Relaxed point defects in AlLiO2 (C2/c)

Each is one defect in a periodic cell, named by the atoms that it adds and removes. Nearby atoms may have rearranged, and its site needn't be the most stable one. Unless it was free, the lattice is the bulk crystal's, which may come from another functional.

One interstitial H atom (Al4HLi4O8, net moment 1 μB), relaxed in r2SCAN with the lattice free:
17
Lattice="4.2643 -5.5071 -0.0765 -0.0561 5.5068 2.7608 -0.0213 -11.0307 0.0336" pbc="T T T"
O 1.273 -1.992 0.519
Al 3.138 -13.052 0.597
Li 3.041 -10.31 0.625
Li 3.029 -7.611 0.591
O 1.24 -4.925 0.608
Al 3.147 -4.911 0.565
O 0.795 -10.343 0.651
O 0.79 -7.607 0.753
H 4.121 -8.912 1.125
O 3.272 -3.473 1.855
O 3.337 -0.693 1.945
Al 0.974 -6.161 2.017
O 2.959 -6.213 1.974
Li 0.884 -0.794 1.995
O 2.773 -9.009 2.138
Li 1.265 -3.39 2.104
Al 0.919 2.005 2.062
